Relaxed point defects in K4Sn2SiGe (I-4)

Each is one defect in a periodic cell, named by the atoms that it adds and removes. Nearby atoms may have rearranged, and its site needn't be the most stable one. Unless it was free, the lattice is the bulk crystal's, which may come from another functional.

Si in place of one K atom (Ge8K31Si9Sn16, charge +2, atomic moments summing to 0.4 μB), loosely relaxed in r2SCAN:
64
Lattice="-11.055 0 0 0 -11.055 0 0 0 18.0185" pbc="T T T"
K -4.512 -9.449 0.038
K -6.815 -1.399 0.053
Ge -4.8 -4.236 0.848
Sn -0.984 -9.909 0.886
K -8.917 -8.17 0.928
Ge -6.046 -6.477 1.044
Sn -10.288 -1.097 0.988
K -2.892 -1.694 2.033
K -8.371 -4.139 2.068
K -2.819 -6.928 2.194
Si -6.978 -10.231 2.992
Sn -10.491 -6.697 3.493
Sn -0.818 -4.101 3.502
Si -4.716 -10.145 3.691
Si -6.061 -1.216 3.737
K -6.974 -7.026 4.325
K -4.405 -4.244 4.373
K -1.324 -9.725 4.506
K -9.615 -1.166 4.5
Si -6.554 -10.417 5.347
Si -4.543 -0.657 5.468
Sn -1.382 -6.102 5.612
Sn -9.846 -4.725 5.568
K -9.632 -8.294 6.761
K -1.562 -2.547 6.754
K -3.919 -8.292 6.87
K -7.224 -2.706 6.891
Sn -6.782 -6.246 7.873
Sn -4.283 -4.713 7.937
Ge -1.162 -10.313 8.032
Ge -9.97 -0.599 8.011
K -7.044 -9.762 8.976
K -9.94 -4.016 9.142
K -4.06 -1.218 9.075
K -1.237 -6.924 9.153
Ge -10.419 -9.872 9.817
Ge -0.676 -1.028 9.84
Sn -4.814 -6.737 10.05
Sn -6.338 -4.229 10.012
K -8.477 -6.964 11.174
K -2.646 -3.974 11.243
K -2.594 -9.452 11.34
K -8.494 -1.498 11.324
Sn -6.254 -9.71 12.489
Si -0.65 -6.501 12.537
Sn -4.824 -1.235 12.535
Si -10.434 -4.43 12.553
K -9.891 -9.453 13.218
K -1.17 -1.497 13.344
K -4.009 -6.717 13.647
K -7.024 -4.252 13.556
Si -10.023 -6.126 14.222
Si -1.037 -4.844 14.25
Sn -4.245 -10.285 14.636
Sn -6.852 -0.62 14.62
K -7.286 -7.874 15.659
K -4.027 -2.982 15.656
K -1.427 -7.932 15.778
K -9.5 -3.109 15.762
Sn -10.026 -10.52 16.6
Sn -1.48 -0.83 16.819
Ge -4.384 -6.116 17.146
Ge -6.638 -4.838 17.166
K -1.262 -4.504 17.792

Si in place of one K atom (Ge8K31Si9Sn16, charge -2, atomic moments summing to 0.4 μB), loosely relaxed in r2SCAN:
64
Lattice="-11.055 0 0 0 -11.055 0 0 0 18.0185" pbc="T T T"
K -9.508 -6.71 0.05
Si -9.202 -9.979 0.131
K -4.422 -9.557 0.27
K -6.704 -1.376 0.296
Sn -10.233 -1.358 0.743
Ge -4.76 -4.321 0.907
Ge -6.086 -6.534 0.989
Sn -0.538 -9.855 1.429
K -2.923 -7.045 2.375
K -2.93 -1.568 2.401
K -7.983 -4.111 2.496
K -7.622 -8.839 2.857
Sn -10.387 -6.726 3.544
Sn -0.764 -4.157 3.498
Si -4.752 -10.133 3.826
Si -6.116 -1.076 3.82
K -9.54 -1.044 4.342
K -4.542 -4.261 4.505
K -1.518 -9.738 4.865
Si -4.385 -0.778 5.481
Si -6.404 -10.477 5.55
Sn -1.339 -6.124 5.632
Sn -9.824 -4.699 5.627
K -4.229 -8.161 6.637
K -9.308 -8.306 6.653
K -1.527 -2.493 6.713
K -7.117 -2.505 6.859
Sn -6.754 -6.067 7.981
Sn -4.197 -4.641 8.095
Ge -9.943 -0.575 8.072
Ge -1.107 -10.278 8.183
K -6.921 -9.758 9.025
K -4.003 -1.091 8.975
K -1.256 -6.938 9.115
K -9.854 -3.922 9.179
Ge -10.277 -9.793 9.825
Ge -0.567 -0.939 10.016
Sn -6.272 -4.067 10.106
Sn -4.807 -6.647 10.187
K -8.385 -6.926 11.189
K -2.552 -3.888 11.344
K -2.526 -9.441 11.435
K -8.472 -1.444 11.54
Sn -6.197 -9.71 12.604
Si -0.598 -6.505 12.624
Sn -4.696 -1.192 12.582
Si -10.343 -4.45 12.7
K -9.75 -9.393 13.075
K -6.866 -4.33 13.601
K -1.147 -1.469 13.649
K -3.921 -6.765 13.773
Si -9.967 -6.215 14.31
Si -0.955 -4.889 14.381
Sn -4.084 -10.304 14.703
Sn -6.729 -0.639 14.736
K -9.279 -3.282 15.786
K -4.053 -2.865 15.818
K -7.127 -8.211 15.9
Sn -10.2 -0.016 15.949
K -1.35 -8.207 15.956
Ge -4.321 -6.175 17.19
Ge -6.547 -4.841 17.153
Sn -1.732 -0.623 17.301
K -1.45 -4.225 17.905

Si in place of one Sn atom (Ge8K32Si9Sn15, charge -1, atomic moments summing to 0.4 μB), relaxed in r2SCAN:
64
Lattice="-11.055 0 0 0 -11.055 0 0 0 18.0185" pbc="T T T"
K -4.295 -9.655 0.094
K -6.747 -1.45 0.126
Si -10.273 -1.166 0.795
Ge -6.203 -6.67 0.908
Ge -4.837 -4.402 0.926
Sn -0.62 -9.892 1.1
K -8.09 -9.545 2.153
K -8.172 -3.963 2.217
K -2.891 -1.514 2.201
K -2.926 -7.097 2.277
Sn -10.316 -6.811 3.454
Sn -0.732 -4.243 3.451
Si -4.881 -10.007 3.674
Si -6.157 -1.011 3.651
K -9.61 -1.193 4.32
K -6.74 -7.019 4.359
K -4.33 -4.002 4.373
K -1.531 -9.829 4.643
Si -6.58 -10.396 5.346
Si -4.506 -0.632 5.37
Sn -9.761 -4.783 5.546
Sn -1.271 -6.241 5.559
K -9.517 -8.479 6.672
K -7.096 -2.557 6.743
K -1.517 -2.579 6.685
K -4.041 -8.439 6.78
Sn -6.825 -6.245 7.932
Sn -4.258 -4.786 7.929
Ge -1.127 -10.359 8.13
Ge -9.97 -0.67 8.093
K -7.009 -9.84 8.877
K -4.054 -1.213 8.882
K -1.221 -6.995 9.124
K -9.843 -4.038 9.12
Ge -10.372 -9.935 9.908
Ge -0.681 -1.093 9.923
Sn -6.282 -4.227 10.025
Sn -4.803 -6.791 10.05
K -8.467 -7.043 11.222
K -2.585 -3.998 11.227
K -2.595 -9.509 11.326
K -8.467 -1.528 11.338
Sn -6.256 -9.772 12.428
Sn -4.785 -1.29 12.44
Si -0.628 -6.555 12.656
Si -10.406 -4.482 12.665
K -9.829 -9.548 13.451
K -1.215 -1.493 13.479
K -4.002 -6.733 13.649
K -7.016 -4.31 13.619
Si -10.009 -6.162 14.355
Si -1.031 -4.882 14.352
Sn -4.227 -10.328 14.526
Sn -6.797 -0.708 14.556
K -7.012 -8.133 15.747
K -1.474 -8.193 15.842
K -9.515 -2.92 15.828
K -3.997 -2.907 15.778
Sn -9.638 -10.336 16.994
Sn -1.257 -0.801 17.028
Ge -6.61 -4.858 17.141
Ge -4.392 -6.215 17.167
K -9.54 -6.817 17.887
K -1.464 -4.269 17.917

One Ge vacancy (Ge15K64Si16Sn32, charge +2), relaxed in r2SCAN:
127
Lattice="-11.055 -11.055 0 11.055 -11.055 0 0 0 18.0185" pbc="T T T"
K -6.742 -12.548 0.118
K 4.231 -12.486 0.107
K -4.287 -9.607 0.126
K 6.753 -9.566 0.104
Ge -4.851 -15.485 0.903
Ge 4.856 -6.647 0.896
Sn 0.689 -12.344 1.042
Sn -0.743 -9.778 1.042
Sn 0.719 -1.316 1.045
Sn -0.718 -20.826 1.05
Ge -5.565 -5.576 1.14
K -2.963 -12.607 2.207
K 2.929 -9.54 2.198
K -2.939 -18.124 2.307
K 8.263 -12.458 2.33
K 2.945 -4.008 2.315
K 2.788 -14.898 2.432
K -8.29 -9.699 2.382
K -2.794 -7.221 2.43
Sn -0.782 -4.294 3.434
Sn 0.784 -17.846 3.455
Sn -0.74 -15.31 3.469
Sn 0.74 -6.834 3.459
Si 4.949 -12.15 3.587
Si -4.969 -10.002 3.611
Si 6.181 -10.042 3.627
Si -6.197 -12.114 3.662
K -4.328 -15.085 4.397
K 4.327 -7.064 4.372
K 6.746 -15.119 4.47
K -6.744 -7.033 4.484
K 1.498 -12.222 4.643
K -1.527 -9.907 4.635
K 9.566 -9.818 4.638
K -9.593 -12.337 4.656
Si -4.497 -11.668 5.309
Si 6.583 -11.722 5.32
Si 4.491 -10.483 5.287
Si -6.591 -10.432 5.354
Sn -1.266 -17.343 5.548
Sn 1.255 -4.803 5.544
Sn 1.27 -15.848 5.594
Sn -1.28 -6.302 5.57
K 1.528 -19.528 6.73
K -1.537 -13.652 6.707
K 1.525 -8.476 6.697
K -1.547 -2.607 6.711
K 4.005 -13.654 6.799
K -7.05 -13.645 6.811
K -4.011 -8.483 6.813
K 7.035 -8.495 6.784
Sn 4.24 -6.252 7.933
Sn 4.227 -17.309 7.958
Sn -4.231 -15.879 7.964
Sn -4.241 -4.817 7.955
Ge -9.954 -11.749 8.111
Ge 1.104 -11.741 8.114
Ge -1.109 -10.387 8.112
Ge 9.943 -10.392 8.103
K -4.042 -12.272 8.898
K 7.004 -12.283 8.866
K 4.034 -9.853 8.881
K -7.02 -9.842 8.874
K -1.216 -18.079 9.131
K 1.223 -15.099 9.149
K -1.226 -7.024 9.139
K 1.205 -4.049 9.131
Ge 0.67 -21.018 9.907
Ge -0.677 -12.169 9.915
Ge 0.674 -9.953 9.912
Ge -0.689 -1.117 9.906
Sn 4.805 -15.294 10.042
Sn -4.811 -6.827 10.044
Sn -6.256 -15.32 10.068
Sn 6.229 -6.848 10.05
K 2.583 -18.118 11.2
K -2.576 -15.078 11.228
K 2.57 -7.054 11.215
K -2.59 -4.005 11.187
K -8.464 -12.603 11.305
K 2.586 -12.586 11.313
K -2.585 -9.533 11.318
K 8.467 -9.526 11.305
Sn 6.269 -12.319 12.417
Sn -6.271 -9.802 12.416
Sn -4.783 -12.336 12.484
Sn 4.791 -9.772 12.481
Si -0.607 -17.632 12.703
Si 0.659 -15.551 12.684
Si -0.653 -6.566 12.68
Si 0.618 -4.489 12.699
K 1.135 -20.634 13.373
K -1.216 -12.564 13.401
K 1.219 -9.552 13.402
K -1.156 -1.503 13.356
K 4.019 -15.349 13.525
K -4.018 -6.763 13.525
K -4.009 -17.79 13.624
K 4.019 -4.334 13.63
Si 1.067 -17.205 14.399
Si -1.019 -15.942 14.374
Si 1.013 -6.169 14.385
Si -1.071 -4.902 14.38
Sn -6.832 -11.807 14.546
Sn 6.838 -10.318 14.543
Sn 4.294 -11.827 14.583
Sn -4.297 -10.287 14.594
K 7.213 -13.912 15.488
K -7.216 -8.204 15.477
K -4 -14.006 15.71
K 3.994 -8.121 15.708
K -1.521 -19.157 15.818
K 1.482 -13.94 15.757
K -1.504 -8.161 15.758
K 1.541 -2.944 15.794
Ge 4.486 -15.898 17.048
Sn -1.322 -11.787 16.963
Sn 9.779 -11.769 16.96
Sn -9.739 -10.334 16.992
Sn 1.252 -10.328 16.952
Ge -4.496 -6.207 17.043
Ge -4.418 -17.264 17.115
Ge 4.421 -4.858 17.119
K 1.477 -17.817 17.933
K -1.492 -15.367 17.9
K 1.503 -6.764 17.903
K -1.405 -4.316 17.891

One K vacancy (Ge16K63Si16Sn32, charge -1), relaxed in r2SCAN:
127
Lattice="-11.055 -11.055 0 11.055 -11.055 0 0 0 18.0185" pbc="T T T"
K 4.34 -12.459 0.13
K -6.492 -12.246 0.09
K 6.766 -9.505 0.128
Ge -4.822 -15.395 0.873
Ge 6.207 -15.364 0.873
Ge -6.222 -6.509 0.922
Ge 4.866 -6.548 0.914
Sn -0.712 -20.789 1.05
Sn 0.796 -12.358 1.035
Sn -0.672 -9.807 1.076
Sn 0.783 -1.245 1.055
K -3.038 -12.351 2.084
K -3.155 -7.401 2.069
K 8.132 -12.539 2.208
K -8.025 -9.487 2.209
K 2.952 -9.502 2.236
K -2.925 -18.058 2.306
K 2.946 -14.998 2.317
K 2.965 -3.899 2.287
Sn 0.737 -17.84 3.445
Sn 0.725 -6.809 3.448
Sn -0.751 -4.26 3.436
Sn -0.725 -15.261 3.461
Si -6.192 -12.072 3.742
Si 4.894 -12.07 3.667
Si 6.172 -9.995 3.661
Si -4.936 -9.998 3.765
K 6.753 -15.1 4.339
K -4.285 -14.999 4.367
K -6.743 -7.018 4.441
K 4.318 -6.986 4.412
K -9.557 -12.256 4.626
K 1.502 -12.239 4.578
K -1.531 -9.83 4.617
K 9.551 -9.819 4.605
Si -4.514 -11.684 5.435
Si 6.573 -11.673 5.355
Si 4.499 -10.39 5.356
Si -6.598 -10.421 5.46
Sn -1.319 -6.276 5.519
Sn -1.278 -17.298 5.556
Sn 1.288 -15.833 5.557
Sn 1.26 -4.794 5.566
K 1.533 -19.525 6.708
K -1.54 -13.637 6.693
K 1.53 -8.456 6.686
K -1.547 -2.599 6.692
K -7.076 -13.651 6.819
K 4.019 -13.638 6.773
K -4.021 -8.457 6.821
K 7.046 -8.443 6.787
Sn -4.275 -15.851 7.945
Sn -4.269 -4.787 7.95
Sn 4.22 -17.307 7.989
Sn 4.213 -6.279 7.976
Ge -9.956 -11.74 8.134
Ge 1.113 -11.729 8.109
Ge -1.101 -10.373 8.113
Ge 9.943 -10.383 8.125
K -4.052 -12.274 8.876
K 7.01 -12.273 8.901
K -7.016 -9.84 8.936
K 4.047 -9.84 8.884
K -1.225 -18.07 9.132
K 1.221 -15.098 9.132
K -1.223 -7.006 9.131
K 1.21 -4.055 9.144
Ge 0.666 -21.015 9.941
Ge -0.676 -12.166 9.904
Ge 0.68 -9.955 9.925
Ge -0.693 -1.117 9.926
Sn -6.275 -15.316 10.066
Sn 4.791 -15.284 10.07
Sn -4.802 -6.8 10.066
Sn 6.254 -6.825 10.05
K -2.595 -15.061 11.198
K 2.558 -7.079 11.247
K 2.593 -18.1 11.255
K -8.471 -12.601 11.328
K 2.594 -12.591 11.337
K -2.592 -9.527 11.34
K 8.473 -9.52 11.35
K -2.609 -4.031 11.256
Sn -4.803 -12.356 12.4
Sn 6.266 -12.319 12.469
Sn -6.236 -9.772 12.477
Sn 4.792 -9.755 12.47
Si -0.642 -17.613 12.659
Si 0.637 -15.537 12.657
Si -0.678 -6.61 12.717
Si 0.607 -4.537 12.682
K -1.216 -12.569 13.393
K -1.186 -1.526 13.42
K 1.28 -20.576 13.472
K 1.172 -9.565 13.49
K -4.017 -17.785 13.606
K -4.037 -6.77 13.638
K 3.996 -4.344 13.605
K 4.026 -15.395 13.654
Si -1.047 -15.926 14.341
Si 1.026 -17.205 14.358
Si 1.01 -6.199 14.392
Si -1.057 -4.912 14.394
Sn -6.819 -11.85 14.503
Sn 4.235 -11.772 14.557
Sn -4.236 -10.417 14.585
Sn 6.795 -10.301 14.587
K -3.962 -13.983 15.677
K 7.07 -13.954 15.715
K 3.991 -8.073 15.715
K -1.504 -19.152 15.796
K 1.548 -13.976 15.802
K 1.551 -2.94 15.849
K -6.808 -8.303 15.965
K -1.701 -8.191 15.975
Sn -1.194 -11.749 16.935
Sn 9.82 -11.763 16.972
Sn -9.73 -10.283 16.989
Sn 1.372 -10.292 17.01
Ge -4.419 -17.205 17.107
Ge 4.385 -15.796 17.128
Ge -4.471 -6.121 17.11
Ge 4.427 -4.774 17.118
K 1.513 -17.753 17.863
K -1.447 -15.307 17.907
K 1.477 -6.725 17.91
K -1.502 -4.306 17.924
